Relaxed surfaces of SiGe2 (Pmma)

Miller indices refer to the conventional cell with roughly a = 4.0 Å, b = 4.0 Å, c = 16.8 Å. A slab's termination, or an adsorbate's site, needn't be the most stable one. Unless it was free, the lattice is the bulk crystal's, which may come from another functional.

A (001) slab with O added as an adsorbate (32 Ge, 1 O and 16 Si atoms), relaxed in r2SCAN with the first 36 atoms held:
49
Lattice="7.9039 0 0 0 7.9079 0 0 0 29.2512" pbc="T T F"
Ge 1.969 6.441 5.489
Ge 5.921 6.441 5.489
Ge 1.969 4.095 6.246
Ge 5.921 4.095 6.246
Ge 3.945 6.751 7.024
Ge 7.897 6.751 7.024
Ge 3.945 2.973 7.09
Ge 7.897 2.973 7.09
Ge 3.945 0.885 8.422
Ge 7.897 0.885 8.422
Ge 3.945 4.946 8.69
Ge 7.897 4.946 8.69
Ge 1.969 0.936 9.899
Ge 5.921 0.936 9.899
Ge 1.969 4.851 10.096
Ge 5.921 4.851 10.096
Si 1.969 6.891 11.349
Si 5.921 6.891 11.349
Si 1.969 2.847 11.4
Si 5.921 2.847 11.4
Si 3.945 2.865 12.733
Si 7.897 2.865 12.733
Si 3.945 6.882 12.669
Si 7.897 6.882 12.669
Si 3.945 4.906 14.006
Si 7.897 4.906 14.006
Si 3.945 0.886 14.065
Si 7.897 0.886 14.065
Si 1.969 4.917 15.343
Si 5.921 4.917 15.343
Si 1.969 0.869 15.382
Si 5.921 0.869 15.382
Ge 1.969 2.898 16.637
Ge 5.921 2.898 16.637
Ge 1.969 6.844 16.841
Ge 5.921 6.844 16.841
Ge 0.012 2.89 18.077
Ge 3.926 2.89 18.079
Ge 3.963 6.871 18.29
Ge 7.879 6.872 18.289
Ge 4.16 4.818 19.632
Ge 7.683 4.818 19.63
Ge 0.134 0.984 19.674
Ge 3.798 0.981 19.677
Ge 5.917 1.877 20.411
Ge 1.969 4.352 20.533
Ge 5.922 4.229 21.324
Ge 1.965 1.153 21.47
O 1.969 3.009 21.637

A (001) slab with S added as an adsorbate (32 Ge, 1 S and 16 Si atoms), relaxed in r2SCAN with the first 36 atoms held:
49
Lattice="7.9039 0 0 0 7.9079 0 0 0 29.2512" pbc="T T F"
Ge 1.969 6.441 5.489
Ge 5.921 6.441 5.489
Ge 1.969 4.095 6.246
Ge 5.921 4.095 6.246
Ge 3.945 6.751 7.024
Ge 7.897 6.751 7.024
Ge 3.945 2.973 7.09
Ge 7.897 2.973 7.09
Ge 3.945 0.885 8.422
Ge 7.897 0.885 8.422
Ge 3.945 4.946 8.69
Ge 7.897 4.946 8.69
Ge 1.969 0.936 9.899
Ge 5.921 0.936 9.899
Ge 1.969 4.851 10.096
Ge 5.921 4.851 10.096
Si 1.969 6.891 11.349
Si 5.921 6.891 11.349
Si 1.969 2.847 11.4
Si 5.921 2.847 11.4
Si 3.945 2.865 12.733
Si 7.897 2.865 12.733
Si 3.945 6.882 12.669
Si 7.897 6.882 12.669
Si 3.945 4.906 14.006
Si 7.897 4.906 14.006
Si 3.945 0.886 14.065
Si 7.897 0.886 14.065
Si 1.969 4.917 15.343
Si 5.921 4.917 15.343
Si 1.969 0.869 15.382
Si 5.921 0.869 15.382
Ge 1.969 2.898 16.637
Ge 5.921 2.898 16.637
Ge 1.969 6.844 16.841
Ge 5.921 6.844 16.841
Ge 3.968 2.951 18.049
Ge 7.873 2.95 18.051
Ge 3.96 6.816 18.31
Ge 7.882 6.815 18.311
Ge 3.981 1 19.611
Ge 7.861 0.998 19.614
Ge 4.11 4.783 19.688
Ge 7.729 4.783 19.69
Ge 5.921 2.036 20.599
Ge 1.97 1.809 20.663
Ge 1.969 4.25 20.702
Ge 5.918 4.418 21.397
S 1.98 2.951 22.589

A (001) slab with S added as an adsorbate (32 Ge, 1 S and 16 Si atoms), relaxed in r2SCAN with the first 36 atoms held:
49
Lattice="7.9039 0 0 0 7.9079 0 0 0 29.2512" pbc="T T F"
Ge 1.969 6.441 5.489
Ge 5.921 6.441 5.489
Ge 1.969 4.095 6.246
Ge 5.921 4.095 6.246
Ge 3.945 6.751 7.024
Ge 7.897 6.751 7.024
Ge 3.945 2.973 7.09
Ge 7.897 2.973 7.09
Ge 3.945 0.885 8.422
Ge 7.897 0.885 8.422
Ge 3.945 4.946 8.69
Ge 7.897 4.946 8.69
Ge 1.969 0.936 9.899
Ge 5.921 0.936 9.899
Ge 1.969 4.851 10.096
Ge 5.921 4.851 10.096
Si 1.969 6.891 11.349
Si 5.921 6.891 11.349
Si 1.969 2.847 11.4
Si 5.921 2.847 11.4
Si 3.945 2.865 12.733
Si 7.897 2.865 12.733
Si 3.945 6.882 12.669
Si 7.897 6.882 12.669
Si 3.945 4.906 14.006
Si 7.897 4.906 14.006
Si 3.945 0.886 14.065
Si 7.897 0.886 14.065
Si 1.969 4.917 15.343
Si 5.921 4.917 15.343
Si 1.969 0.869 15.382
Si 5.921 0.869 15.382
Ge 1.969 2.898 16.637
Ge 5.921 2.898 16.637
Ge 1.969 6.844 16.841
Ge 5.921 6.844 16.841
Ge 0.035 3.029 18.082
Ge 3.948 3.027 18.052
Ge 3.929 6.816 18.304
Ge 7.878 6.759 18.294
Ge 7.522 0.977 19.47
Ge 3.651 1.028 19.571
Ge 3.92 4.826 19.73
Ge 7.875 4.792 19.777
Ge 5.603 2.154 20.437
Ge 1.882 2.222 20.777
Ge 5.879 4.476 21.295
Ge 1.978 4.629 21.309
S 0.375 0.867 21.657

A (001) slab with S added as an adsorbate (32 Ge, 1 S and 16 Si atoms, net moment 0.7 μB), relaxed in r2SCAN with the first 36 atoms held:
49
Lattice="7.9039 0 0 0 7.9079 0 0 0 29.2512" pbc="T T F"
Ge 1.969 6.441 5.489
Ge 5.921 6.441 5.489
Ge 1.969 4.095 6.246
Ge 5.921 4.095 6.246
Ge 3.945 6.751 7.024
Ge 7.897 6.751 7.024
Ge 3.945 2.973 7.09
Ge 7.897 2.973 7.09
Ge 3.945 0.885 8.422
Ge 7.897 0.885 8.422
Ge 3.945 4.946 8.69
Ge 7.897 4.946 8.69
Ge 1.969 0.936 9.899
Ge 5.921 0.936 9.899
Ge 1.969 4.851 10.096
Ge 5.921 4.851 10.096
Si 1.969 6.891 11.349
Si 5.921 6.891 11.349
Si 1.969 2.847 11.4
Si 5.921 2.847 11.4
Si 3.945 2.865 12.733
Si 7.897 2.865 12.733
Si 3.945 6.882 12.669
Si 7.897 6.882 12.669
Si 3.945 4.906 14.006
Si 7.897 4.906 14.006
Si 3.945 0.886 14.065
Si 7.897 0.886 14.065
Si 1.969 4.917 15.343
Si 5.921 4.917 15.343
Si 1.969 0.869 15.382
Si 5.921 0.869 15.382
Ge 1.969 2.898 16.637
Ge 5.921 2.898 16.637
Ge 1.969 6.844 16.841
Ge 5.921 6.844 16.841
Ge 3.943 2.938 18.047
Ge 7.899 2.939 18.047
Ge 3.948 6.859 18.334
Ge 7.894 6.859 18.334
Ge 4.106 4.781 19.623
Ge 7.737 4.781 19.624
Ge 0.103 1.034 19.666
Ge 3.836 1.034 19.667
Ge 5.921 1.983 20.485
Ge 1.969 4.505 20.978
Ge 1.969 1.779 21.154
Ge 5.922 4.343 21.353
S 1.968 5.904 22.533

A (001) slab with S added as an adsorbate (32 Ge, 1 S and 16 Si atoms), relaxed in r2SCAN with the first 36 atoms held:
49
Lattice="7.9039 0 0 0 7.9079 0 0 0 29.2512" pbc="T T F"
Ge 1.969 6.441 5.489
Ge 5.921 6.441 5.489
Ge 1.969 4.095 6.246
Ge 5.921 4.095 6.246
Ge 3.945 6.751 7.024
Ge 7.897 6.751 7.024
Ge 3.945 2.973 7.09
Ge 7.897 2.973 7.09
Ge 3.945 0.885 8.422
Ge 7.897 0.885 8.422
Ge 3.945 4.946 8.69
Ge 7.897 4.946 8.69
Ge 1.969 0.936 9.899
Ge 5.921 0.936 9.899
Ge 1.969 4.851 10.096
Ge 5.921 4.851 10.096
Si 1.969 6.891 11.349
Si 5.921 6.891 11.349
Si 1.969 2.847 11.4
Si 5.921 2.847 11.4
Si 3.945 2.865 12.733
Si 7.897 2.865 12.733
Si 3.945 6.882 12.669
Si 7.897 6.882 12.669
Si 3.945 4.906 14.006
Si 7.897 4.906 14.006
Si 3.945 0.886 14.065
Si 7.897 0.886 14.065
Si 1.969 4.917 15.343
Si 5.921 4.917 15.343
Si 1.969 0.869 15.382
Si 5.921 0.869 15.382
Ge 1.969 2.898 16.637
Ge 5.921 2.898 16.637
Ge 1.969 6.844 16.841
Ge 5.921 6.844 16.841
Ge 3.955 2.906 18.066
Ge 7.887 2.905 18.066
Ge 0.005 6.833 18.297
Ge 3.933 6.833 18.297
Ge 4.001 0.975 19.632
Ge 7.837 0.974 19.633
Ge 0.137 4.806 19.674
Ge 3.799 4.807 19.675
Ge 1.967 1.942 20.492
Ge 5.919 4.008 20.485
Ge 5.919 1.547 21.088
Ge 1.967 4.316 21.342
S 5.92 0.955 23.072

A (001) slab (32 Ge and 16 Si atoms), relaxed in r2SCAN with the first 36 atoms held:
48
Lattice="7.9039 0 0 0 7.9079 0 0 0 29.2512" pbc="T T F"
Ge 1.969 6.441 5.489
Ge 5.921 6.441 5.489
Ge 1.969 4.095 6.246
Ge 5.921 4.095 6.246
Ge 3.945 6.751 7.024
Ge 7.897 6.751 7.024
Ge 3.945 2.973 7.09
Ge 7.897 2.973 7.09
Ge 3.945 0.885 8.422
Ge 7.897 0.885 8.422
Ge 3.945 4.946 8.69
Ge 7.897 4.946 8.69
Ge 1.969 0.936 9.899
Ge 5.921 0.936 9.899
Ge 1.969 4.851 10.096
Ge 5.921 4.851 10.096
Si 1.969 6.891 11.349
Si 5.921 6.891 11.349
Si 1.969 2.847 11.4
Si 5.921 2.847 11.4
Si 3.945 2.865 12.733
Si 7.897 2.865 12.733
Si 3.945 6.882 12.669
Si 7.897 6.882 12.669
Si 3.945 4.906 14.006
Si 7.897 4.906 14.006
Si 3.945 0.886 14.065
Si 7.897 0.886 14.065
Si 1.969 4.917 15.343
Si 5.921 4.917 15.343
Si 1.969 0.869 15.382
Si 5.921 0.869 15.382
Ge 1.969 2.898 16.637
Ge 5.921 2.898 16.637
Ge 1.969 6.844 16.841
Ge 5.921 6.844 16.841
Ge 3.946 2.909 18.054
Ge 7.895 2.91 18.053
Ge 3.945 6.857 18.314
Ge 7.897 6.857 18.313
Ge 0.118 1.013 19.658
Ge 3.819 1.012 19.659
Ge 4.078 4.801 19.665
Ge 7.768 4.8 19.664
Ge 5.921 1.916 20.468
Ge 1.971 3.893 20.455
Ge 1.969 1.515 21.29
Ge 5.923 4.3 21.298
